Relaxed structures from a DFT study of these cases, among others:
- the reaction Al(NMe2)* + F* + HNMe2(g) → Al(NMe2)2* + HF(g) at a top Al atom (originally bonded to 5 F) on amorphous AlF3
- the reaction Al(NMe2)2* + F* → Al vacancy + AlF(NMe2)2(g) at a top Al atom (originally bonded to 5 F) on amorphous AlF3
- the reaction Al* + 3 F* → Al vacancy + AlF3(g) at a top Al atom (originally bonded to 5 F) on amorphous AlF3
- the reaction Al* + 3 F* + 2 HNMe2(g) → Al vacancy + AlF(NMe2)2(g) + 2 HF(g) at a top Al atom (originally bonded to 5 F) on amorphous AlF3
- gaseous AlF(NMe2)2
- the reaction Al(NMe2)* + F* + Ga(NMe2)3(g) → Al(NMe2)2* + GaF(NMe2)2(g) at a top Al atom (originally bonded to 5 F) on amorphous AlF3
- the reaction Al* + 3 F* + 2 Ga(NMe2)3(g) → Al vacancy + AlF(NMe2)2(g) + 2 GaF(NMe2)2(g) at a top Al atom (originally bonded to 5 F) on amorphous AlF3
- a top Al atom (originally bonded to 5 F) carrying 1 NMe2 (the surface has 1 F fewer) on amorphous AlF3

They can include metastable forms and reference structures, such as a clean host or a free molecule. Learned potentials proposed many of the starting structures, and made any amorphous part.

A slab (Al26C4F76H12N2), relaxed in r2SCAN+rVV10 with the first 46 atoms held:
120
Lattice="11.8 0 0 0 11.8 0 0 0 30" pbc="T T F"
F 4.232 4.825 6
F 7.532 1.779 6.13
F 10.342 5.325 6.443
F 2.016 9.974 6.829
F 7.903 9.888 6.899
Al 4.697 4.267 7.444
F 6.122 3.341 7.53
Al 11.364 5.458 7.707
F 3.71 11.646 7.723
Al 7.35 1.844 7.753
F 1.009 4.67 7.779
F 11.747 7.155 7.963
F 8.115 0.281 8.149
F 3.412 3.431 8.271
Al 2.283 10.611 8.316
F 5.844 1.202 8.478
F 8.47 3.032 8.482
Al 7.776 10.323 8.475
F 5.192 5.487 8.572
F 8.336 5.902 8.649
F 10.634 9.55 8.709
F 6.002 10.549 8.81
F 1.229 0.101 8.916
F 10.462 4.67 9.047
F 7.917 8.578 9.028
F 1.334 9.37 9.172
Al 4.735 11.797 9.189
F 10.519 0.716 9.45
Al 11.653 8.364 9.37
F 3.644 1.397 9.634
Al 8.75 4.389 9.651
F 3.485 10.546 9.693
F 10.215 7.314 9.765
F 1.349 2.265 10.023
F 6.98 4.283 10.031
F 1.316 7.132 9.981
Al 8.42 7.184 9.966
Al 3.026 3.008 10.056
Al 0.193 0.911 10.197
F 8.186 10.702 10.195
F 4.612 3.821 10.345
F 2.213 4.594 10.252
F 6.625 6.798 10.317
F 7.722 1.379 10.414
Al 5.566 5.362 10.387
F 4.015 6.357 10.532
F 5.326 0.198 10.871
F 8.839 5.686 10.899
F 9.289 3.339 10.996
Al 2.305 6.209 11.102
F 11.466 8.99 11.107
F 0.535 11.388 11.332
Al 8.421 0.207 11.389
F 11.179 1.837 11.527
F 8.623 8.158 11.506
F 3.236 2.474 11.795
F 0.745 5.82 11.863
F 9.898 11.106 11.869
F 5.279 9.767 12.002
F 5.846 5.029 12.153
F 2.498 7.551 12.269
F 3.107 5.12 12.413
Al 11.395 10.178 12.425
F 11.148 4.141 12.527
F 7.098 11.557 12.487
F 3.422 11.685 12.519
F 8.908 1.434 12.623
Al 10.01 2.814 12.583
F 5.308 7.328 12.571
Al 5.275 11.476 12.581
F 10.208 6.635 12.88
F 1.342 1.77 13.049
F 7.645 6.541 13.003
F 1.102 9.469 13.08
Al 3.144 1.517 13.312
Al 8.861 7.842 13.32
F 4.968 1.283 13.422
Al 11.632 5.627 13.36
F 10.158 9.162 13.351
Al 5.486 8.836 13.544
F 7.343 8.93 13.542
F 8.98 3.896 13.649
Al 6.072 6.029 13.64
F 11.605 11.412 13.793
F 0.61 7.11 13.907
F 3.73 8.891 13.902
F 10.899 2.113 14.019
Al 2.077 8.178 13.977
Al 3.007 4.885 14.1
F 1.266 4.667 14.156
F 5.472 10.574 14.159
F 3.234 3.119 14.258
F 4.734 5.082 14.395
Al 0.505 1.072 14.475
F 2.854 6.543 14.645
F 2.378 0.691 14.712
F 7.119 5.12 14.777
F 10.749 5.172 14.821
F 5.72 7.477 14.76
Al 8.941 5.124 15.125
N 8.989 7.162 15.208
H 11.08 7.704 15.165
F 1.717 8.78 15.491
C 10.246 7.678 15.841
F 0.292 1.239 16.095
H 7.08 6.919 16.204
H 7.712 8.569 16.214
H 10.079 8.7 16.189
C 7.98 7.511 16.263
N 8.928 4.325 16.714
H 10.509 7.065 16.707
H 10.994 3.89 16.771
H 6.853 4.513 17.052
H 8.426 7.316 17.24
C 10.093 3.758 17.368
H 9.976 2.678 17.535
C 7.747 4.102 17.522
H 7.568 3.029 17.691
H 10.267 4.221 18.351
H 7.847 4.567 18.515

A slab (Al26C4F76H12N2), relaxed in r2SCAN+rVV10 with the first 46 atoms held:
120
Lattice="11.8 0 0 0 11.8 0 0 0 30" pbc="T T F"
F 4.232 4.825 6
F 7.532 1.779 6.13
F 10.342 5.325 6.443
F 2.016 9.974 6.829
F 7.903 9.888 6.899
Al 4.697 4.267 7.444
F 6.122 3.341 7.53
Al 11.364 5.458 7.707
F 3.71 11.646 7.723
Al 7.35 1.844 7.753
F 1.009 4.67 7.779
F 11.747 7.155 7.963
F 8.115 0.281 8.149
F 3.412 3.431 8.271
Al 2.283 10.611 8.316
F 5.844 1.202 8.478
F 8.47 3.032 8.482
Al 7.776 10.323 8.475
F 5.192 5.487 8.572
F 8.336 5.902 8.649
F 10.634 9.55 8.709
F 6.002 10.549 8.81
F 1.229 0.101 8.916
F 10.462 4.67 9.047
F 7.917 8.578 9.028
F 1.334 9.37 9.172
Al 4.735 11.797 9.189
F 10.519 0.716 9.45
Al 11.653 8.364 9.37
F 3.644 1.397 9.634
Al 8.75 4.389 9.651
F 3.485 10.546 9.693
F 10.215 7.314 9.765
F 1.349 2.265 10.023
F 6.98 4.283 10.031
F 1.316 7.132 9.981
Al 8.42 7.184 9.966
Al 3.026 3.008 10.056
Al 0.193 0.911 10.197
F 8.186 10.702 10.195
F 4.612 3.821 10.345
F 2.213 4.594 10.252
F 6.625 6.798 10.317
F 7.722 1.379 10.414
Al 5.566 5.362 10.387
F 4.015 6.357 10.532
F 5.315 0.169 10.885
F 8.837 5.687 10.891
F 9.281 3.344 11.005
Al 2.313 6.223 11.104
F 11.458 8.987 11.112
F 0.512 11.388 11.333
Al 8.423 0.208 11.392
F 11.191 1.858 11.515
F 8.593 8.18 11.468
F 3.245 2.461 11.796
F 0.749 5.866 11.858
F 9.882 11.085 11.893
F 5.311 9.731 12.054
F 5.838 5.029 12.166
F 2.493 7.553 12.299
F 3.067 5.12 12.398
Al 11.388 10.166 12.442
F 11.132 4.19 12.504
F 7.101 11.569 12.497
F 8.931 1.441 12.618
Al 10.045 2.824 12.574
Al 5.279 11.445 12.6
F 3.431 11.661 12.555
F 10.223 6.68 12.722
F 5.338 7.304 12.672
F 1.351 1.711 13.028
F 7.665 6.466 12.976
F 1.121 9.496 13.065
Al 8.876 7.8 13.217
Al 3.146 1.514 13.316
Al 11.614 5.71 13.321
F 4.97 1.27 13.439
F 10.155 9.116 13.372
Al 5.532 8.81 13.619
F 7.427 8.89 13.552
F 9.03 3.86 13.703
Al 6.125 5.998 13.728
H 6.606 3.255 13.839
F 11.594 11.403 13.806
F 10.937 2.125 14.003
F 0.513 7.206 13.95
Al 2.051 8.202 14.009
F 3.767 8.838 13.964
F 1.202 4.69 14.126
Al 2.929 4.917 14.084
F 3.202 3.149 14.243
F 5.515 10.559 14.192
F 4.624 5.194 14.352
Al 0.513 1.057 14.484
F 2.39 0.724 14.744
F 10.719 5.323 14.75
F 2.731 6.555 14.686
C 6.649 3.5 14.899
F 8.95 6.988 14.871
F 5.89 7.515 14.855
N 7.034 4.935 15.099
Al 8.977 5.07 15.182
H 5.67 3.311 15.339
H 7.361 2.818 15.364
F 1.73 8.88 15.496
F 0.267 1.228 16.099
H 5.463 5.442 16.47
C 6.551 5.361 16.454
H 6.971 6.33 16.712
N 9.427 4.545 16.837
H 10.894 6.067 17.005
H 8.139 2.894 17.164
H 6.859 4.643 17.209
H 11.449 4.459 17.506
C 10.584 5.141 17.49
C 8.971 3.423 17.628
H 9.775 2.686 17.772
H 10.348 5.388 18.535
H 8.639 3.736 18.631

A slab (Al26C4F76H12N2), relaxed in r2SCAN+rVV10 with the first 46 atoms held:
120
Lattice="11.8 0 0 0 11.8 0 0 0 30" pbc="T T F"
F 4.232 4.825 6
F 7.532 1.779 6.13
F 10.342 5.325 6.443
F 2.016 9.974 6.829
F 7.903 9.888 6.899
Al 4.697 4.267 7.444
F 6.122 3.341 7.53
Al 11.364 5.458 7.707
F 3.71 11.646 7.723
Al 7.35 1.844 7.753
F 1.009 4.67 7.779
F 11.747 7.155 7.963
F 8.115 0.281 8.149
F 3.412 3.431 8.271
Al 2.283 10.611 8.316
F 5.844 1.202 8.478
F 8.47 3.032 8.482
Al 7.776 10.323 8.475
F 5.192 5.487 8.572
F 8.336 5.902 8.649
F 10.634 9.55 8.709
F 6.002 10.549 8.81
F 1.229 0.101 8.916
F 10.462 4.67 9.047
F 7.917 8.578 9.028
F 1.334 9.37 9.172
Al 4.735 11.797 9.189
F 10.519 0.716 9.45
Al 11.653 8.364 9.37
F 3.644 1.397 9.634
Al 8.75 4.389 9.651
F 3.485 10.546 9.693
F 10.215 7.314 9.765
F 1.349 2.265 10.023
F 6.98 4.283 10.031
F 1.316 7.132 9.981
Al 8.42 7.184 9.966
Al 3.026 3.008 10.056
Al 0.193 0.911 10.197
F 8.186 10.702 10.195
F 4.612 3.821 10.345
F 2.213 4.594 10.252
F 6.625 6.798 10.317
F 7.722 1.379 10.414
Al 5.566 5.362 10.387
F 4.015 6.357 10.532
F 5.329 0.187 10.874
F 8.845 5.698 10.891
F 9.302 3.389 11.063
Al 2.288 6.208 11.128
F 11.462 8.981 11.11
F 0.512 11.396 11.339
Al 8.435 0.209 11.385
F 8.67 8.221 11.438
F 11.2 1.885 11.511
F 3.24 2.47 11.795
F 9.894 11.083 11.905
F 0.75 5.827 11.956
F 5.319 9.765 12.039
F 5.811 5.044 12.144
F 2.524 7.562 12.28
F 3.14 5.127 12.408
Al 11.409 10.152 12.436
F 7.118 11.57 12.488
F 3.454 11.682 12.548
F 8.922 1.445 12.609
Al 10.053 2.802 12.625
F 5.256 7.353 12.634
Al 5.302 11.478 12.591
F 11.156 4.153 12.729
F 7.592 6.601 12.817
F 10.194 6.6 12.886
F 1.169 9.502 13.025
F 1.374 1.709 13.055
Al 8.858 7.827 13.182
Al 3.183 1.529 13.32
F 5.004 1.296 13.416
F 10.176 9.094 13.374
Al 11.638 5.682 13.537
F 7.424 8.954 13.506
Al 6.09 6.07 13.607
Al 5.546 8.854 13.6
F 11.635 11.33 13.829
F 9.088 3.791 13.881
F 0.585 7.24 13.917
F 10.929 1.961 13.99
Al 2.104 8.221 13.978
F 3.789 8.894 13.961
Al 3.055 4.92 14.095
F 3.281 3.141 14.244
F 1.335 4.695 14.159
F 5.532 10.593 14.185
F 4.756 5.157 14.424
Al 0.567 0.982 14.485
F 7.147 5.08 14.577
F 2.436 0.698 14.74
F 2.845 6.579 14.65
F 8.762 7.029 14.831
F 5.922 7.506 14.796
Al 8.895 5.158 15.176
N 10.826 5.425 15.296
F 1.755 8.877 15.474
H 11.134 3.327 15.59
H 10.834 7.544 15.71
F 0.313 1.171 16.099
C 11.318 4.266 16.096
C 11.084 6.604 16.188
H 0.586 4.356 16.298
H 0.343 6.64 16.454
H 9.043 2.687 16.753
N 8.438 4.708 16.863
H 7.309 2.906 17.03
H 10.794 4.251 17.052
H 10.495 6.492 17.102
H 7.52 6.57 17.231
C 8.307 3.318 17.259
H 6.405 5.195 17.306
C 7.438 5.521 17.527
H 8.462 3.196 18.34
H 7.558 5.479 18.618

A slab (Al26C4F76H12N2), relaxed in r2SCAN+rVV10 with the first 46 atoms held:
120
Lattice="11.8 0 0 0 11.8 0 0 0 30" pbc="T T F"
F 4.232 4.825 6
F 7.532 1.779 6.13
F 10.342 5.325 6.443
F 2.016 9.974 6.829
F 7.903 9.888 6.899
Al 4.697 4.267 7.444
F 6.122 3.341 7.53
Al 11.364 5.458 7.707
F 3.71 11.646 7.723
Al 7.35 1.844 7.753
F 1.009 4.67 7.779
F 11.747 7.155 7.963
F 8.115 0.281 8.149
F 3.412 3.431 8.271
Al 2.283 10.611 8.316
F 5.844 1.202 8.478
F 8.47 3.032 8.482
Al 7.776 10.323 8.475
F 5.192 5.487 8.572
F 8.336 5.902 8.649
F 10.634 9.55 8.709
F 6.002 10.549 8.81
F 1.229 0.101 8.916
F 10.462 4.67 9.047
F 7.917 8.578 9.028
F 1.334 9.37 9.172
Al 4.735 11.797 9.189
F 10.519 0.716 9.45
Al 11.653 8.364 9.37
F 3.644 1.397 9.634
Al 8.75 4.389 9.651
F 3.485 10.546 9.693
F 10.215 7.314 9.765
F 1.349 2.265 10.023
F 6.98 4.283 10.031
F 1.316 7.132 9.981
Al 8.42 7.184 9.966
Al 3.026 3.008 10.056
Al 0.193 0.911 10.197
F 8.186 10.702 10.195
F 4.612 3.821 10.345
F 2.213 4.594 10.252
F 6.625 6.798 10.317
F 7.722 1.379 10.414
Al 5.566 5.362 10.387
F 4.015 6.357 10.532
F 5.32 0.2 10.873
F 8.834 5.677 10.902
F 9.31 3.315 10.969
Al 2.283 6.214 11.124
F 11.502 9.006 11.089
F 0.581 11.42 11.336
Al 8.418 0.189 11.371
F 11.243 1.887 11.506
F 8.583 8.186 11.459
F 3.248 2.499 11.798
F 9.954 11.14 11.774
F 0.707 5.851 11.919
F 5.217 9.773 12.024
F 5.887 5.05 12.19
F 2.452 7.535 12.329
F 3.031 5.12 12.428
Al 11.425 10.209 12.401
Al 10.054 2.759 12.514
F 7.085 11.579 12.481
F 3.415 11.73 12.528
F 8.971 1.368 12.589
F 10.996 4.235 12.627
Al 5.257 11.477 12.584
F 10.212 6.784 12.747
F 5.357 7.317 12.658
F 1.361 1.815 13.056
F 7.735 6.516 13.119
F 1.131 9.508 13.063
Al 3.156 1.566 13.317
Al 8.869 7.96 13.254
F 10.176 9.269 13.274
F 4.971 1.317 13.432
Al 11.513 5.776 13.393
F 7.323 9.01 13.401
F 8.831 3.598 13.585
Al 5.506 8.847 13.577
Al 6.161 6.045 13.756
F 11.639 11.451 13.78
F 10.92 2.112 13.983
F 0.469 7.227 14.038
Al 2.027 8.228 14.032
F 3.746 8.839 13.954
Al 2.896 4.968 14.119
F 1.129 4.758 14.211
F 5.455 10.606 14.168
F 3.189 3.206 14.271
H 6.383 3.122 14.403
F 4.622 5.274 14.368
Al 0.538 1.096 14.474
F 2.407 0.741 14.722
F 2.702 6.591 14.736
F 10.389 5.389 14.779
F 5.891 7.575 14.842
F 9.001 7.687 14.918
Al 8.94 4.437 15.126
N 7.095 4.982 15.191
C 6.452 3.636 15.362
F 1.731 8.935 15.511
H 5.453 3.743 15.778
H 8.634 1.599 15.88
F 0.344 1.336 16.089
H 7.02 3.022 16.062
N 9.466 3.443 16.491
C 6.962 5.69 16.508
H 7.496 6.638 16.47
H 5.91 5.885 16.731
C 9.112 2.06 16.751
H 10.007 1.472 16.973
H 10.612 5.007 17.327
H 7.375 5.061 17.303
C 10.328 3.972 17.535
H 8.424 1.954 17.605
H 11.247 3.378 17.622
H 9.833 3.96 18.517

A slab (Al26C4F76H12N2), relaxed in r2SCAN+rVV10 with the first 46 atoms held:
120
Lattice="11.8 0 0 0 11.8 0 0 0 30" pbc="T T F"
F 4.232 4.825 6
F 7.532 1.779 6.13
F 10.342 5.325 6.443
F 2.016 9.974 6.829
F 7.903 9.888 6.899
Al 4.697 4.267 7.444
F 6.122 3.341 7.53
Al 11.364 5.458 7.707
F 3.71 11.646 7.723
Al 7.35 1.844 7.753
F 1.009 4.67 7.779
F 11.747 7.155 7.963
F 8.115 0.281 8.149
F 3.412 3.431 8.271
Al 2.283 10.611 8.316
F 5.844 1.202 8.478
F 8.47 3.032 8.482
Al 7.776 10.323 8.475
F 5.192 5.487 8.572
F 8.336 5.902 8.649
F 10.634 9.55 8.709
F 6.002 10.549 8.81
F 1.229 0.101 8.916
F 10.462 4.67 9.047
F 7.917 8.578 9.028
F 1.334 9.37 9.172
Al 4.735 11.797 9.189
F 10.519 0.716 9.45
Al 11.653 8.364 9.37
F 3.644 1.397 9.634
Al 8.75 4.389 9.651
F 3.485 10.546 9.693
F 10.215 7.314 9.765
F 1.349 2.265 10.023
F 6.98 4.283 10.031
F 1.316 7.132 9.981
Al 8.42 7.184 9.966
Al 3.026 3.008 10.056
Al 0.193 0.911 10.197
F 8.186 10.702 10.195
F 4.612 3.821 10.345
F 2.213 4.594 10.252
F 6.625 6.798 10.317
F 7.722 1.379 10.414
Al 5.566 5.362 10.387
F 4.015 6.357 10.532
F 5.338 0.205 10.863
F 8.832 5.697 10.91
F 9.344 3.349 10.959
F 11.428 9.011 11.102
Al 2.284 6.185 11.204
F 0.543 11.406 11.325
Al 8.418 0.214 11.385
F 8.633 8.214 11.442
F 11.202 1.861 11.497
F 3.229 2.456 11.758
F 0.661 5.889 11.939
F 9.898 11.125 11.881
F 5.251 9.802 12.021
F 5.878 5.089 12.18
F 2.466 7.618 12.256
Al 11.437 10.216 12.402
Al 10.064 2.808 12.52
F 7.106 11.575 12.486
F 3.43 11.719 12.536
F 8.898 1.48 12.592
F 2.982 5.177 12.597
F 5.342 7.381 12.642
Al 5.268 11.514 12.578
F 11.17 4.148 12.661
F 1.335 1.758 13.031
F 7.695 6.526 13.019
F 10.03 6.506 13.006
F 1.143 9.534 13
Al 8.811 8.068 13.176
Al 3.155 1.573 13.309
F 10.184 9.172 13.333
F 5.006 1.312 13.396
F 8.963 4.006 13.45
F 7.353 9.046 13.416
Al 11.674 5.637 13.542
Al 5.444 8.904 13.582
Al 6.039 6.089 13.731
F 11.611 11.396 13.792
F 10.873 2.03 13.947
F 0.45 7.263 13.904
F 3.716 8.949 13.935
Al 2.031 8.234 13.974
H 6.765 3.287 14.095
F 3.289 3.111 14.155
F 1.185 4.684 14.237
F 5.489 10.628 14.173
F 4.69 5.263 14.403
Al 8.902 5.567 14.393
Al 0.541 1.049 14.467
Al 2.944 4.915 14.484
F 2.733 6.711 14.62
F 2.37 0.711 14.714
F 8.813 7.421 14.831
F 5.881 7.644 14.82
C 6.843 3.688 15.104
N 7.187 5.142 15.08
N 10.579 5.391 15.24
F 1.616 8.965 15.423
H 10.274 3.284 15.496
H 7.603 3.12 15.648
H 5.885 3.551 15.606
H 10.961 7.454 15.762
C 10.716 4.126 16.013
F 0.215 1.237 16.067
F 2.903 4.635 16.138
H 11.765 3.901 16.213
C 10.994 6.465 16.202
C 6.971 5.651 16.468
H 0.219 6.272 16.529
H 7.292 6.685 16.558
H 5.912 5.587 16.731
H 10.213 4.238 16.978
H 10.342 6.443 17.078
H 7.535 5.035 17.174

A slab (Al26C4F76H12N2), relaxed in r2SCAN+rVV10 with the first 46 atoms held:
120
Lattice="11.8 0 0 0 11.8 0 0 0 30" pbc="T T F"
F 4.232 4.825 6
F 7.532 1.779 6.13
F 10.342 5.325 6.443
F 2.016 9.974 6.829
F 7.903 9.888 6.899
Al 4.697 4.267 7.444
F 6.122 3.341 7.53
Al 11.364 5.458 7.707
F 3.71 11.646 7.723
Al 7.35 1.844 7.753
F 1.009 4.67 7.779
F 11.747 7.155 7.963
F 8.115 0.281 8.149
F 3.412 3.431 8.271
Al 2.283 10.611 8.316
F 5.844 1.202 8.478
F 8.47 3.032 8.482
Al 7.776 10.323 8.475
F 5.192 5.487 8.572
F 8.336 5.902 8.649
F 10.634 9.55 8.709
F 6.002 10.549 8.81
F 1.229 0.101 8.916
F 10.462 4.67 9.047
F 7.917 8.578 9.028
F 1.334 9.37 9.172
Al 4.735 11.797 9.189
F 10.519 0.716 9.45
Al 11.653 8.364 9.37
F 3.644 1.397 9.634
Al 8.75 4.389 9.651
F 3.485 10.546 9.693
F 10.215 7.314 9.765
F 1.349 2.265 10.023
F 6.98 4.283 10.031
F 1.316 7.132 9.981
Al 8.42 7.184 9.966
Al 3.026 3.008 10.056
Al 0.193 0.911 10.197
F 8.186 10.702 10.195
F 4.612 3.821 10.345
F 2.213 4.594 10.252
F 6.625 6.798 10.317
F 7.722 1.379 10.414
Al 5.566 5.362 10.387
F 4.015 6.357 10.532
F 5.336 0.211 10.868
F 8.835 5.689 10.914
F 9.343 3.348 10.995
F 11.429 9.042 11.096
Al 2.224 6.166 11.217
F 0.534 11.443 11.345
Al 8.389 0.203 11.387
F 8.615 8.255 11.403
F 11.299 1.962 11.46
F 3.22 2.46 11.756
F 9.916 11.23 11.859
F 0.541 5.767 11.952
F 5.252 9.816 12.02
F 5.897 5.104 12.164
F 2.407 7.603 12.245
Al 11.424 10.225 12.416
Al 10.148 2.719 12.469
F 7.098 11.613 12.506
F 3.423 11.734 12.546
F 8.887 1.533 12.608
F 2.929 5.172 12.586
Al 5.254 11.514 12.587
F 5.302 7.387 12.661
F 10.092 6.786 12.949
F 1.341 1.737 13.044
F 10.538 4.31 12.997
F 7.656 6.662 13.034
F 1.164 9.587 12.979
Al 8.809 8.047 13.149
H 8.146 4.231 13.243
Al 3.162 1.588 13.314
F 10.13 9.287 13.303
F 5.002 1.33 13.398
F 7.343 9.095 13.383
Al 11.483 5.797 13.601
Al 5.478 8.904 13.585
Al 6.086 6.109 13.719
F 11.614 11.416 13.814
F 10.909 2.052 13.928
H 6.815 3.295 13.932
F 0.457 7.354 13.883
F 3.731 8.955 13.912
Al 2.041 8.276 13.961
F 3.24 3.138 14.139
C 7.694 3.897 14.18
F 1.051 4.764 14.169
F 5.478 10.644 14.176
Al 2.88 4.953 14.439
F 4.683 5.281 14.352
Al 0.582 1.036 14.503
F 2.717 6.74 14.606
F 2.394 0.725 14.741
H 8.38 3.252 14.739
F 5.924 7.637 14.839
F 8.815 7.739 14.935
N 7.293 5.088 14.982
N 10.606 5.66 15.425
F 1.646 9.035 15.404
H 10.341 3.53 15.503
Al 8.777 6.14 15.669
H 5.779 3.892 15.898
H 11.201 7.66 15.993
F 0.213 1.295 16.079
C 10.778 4.329 16.093
F 2.785 4.652 16.084
H 0.035 4.107 16.239
C 6.574 4.573 16.197
C 11.322 6.636 16.336
H 0.588 6.401 16.354
H 6.137 5.402 16.749
H 7.265 4.043 16.856
H 10.305 4.34 17.081
F 8.475 6.369 17.273
H 10.932 6.546 17.352
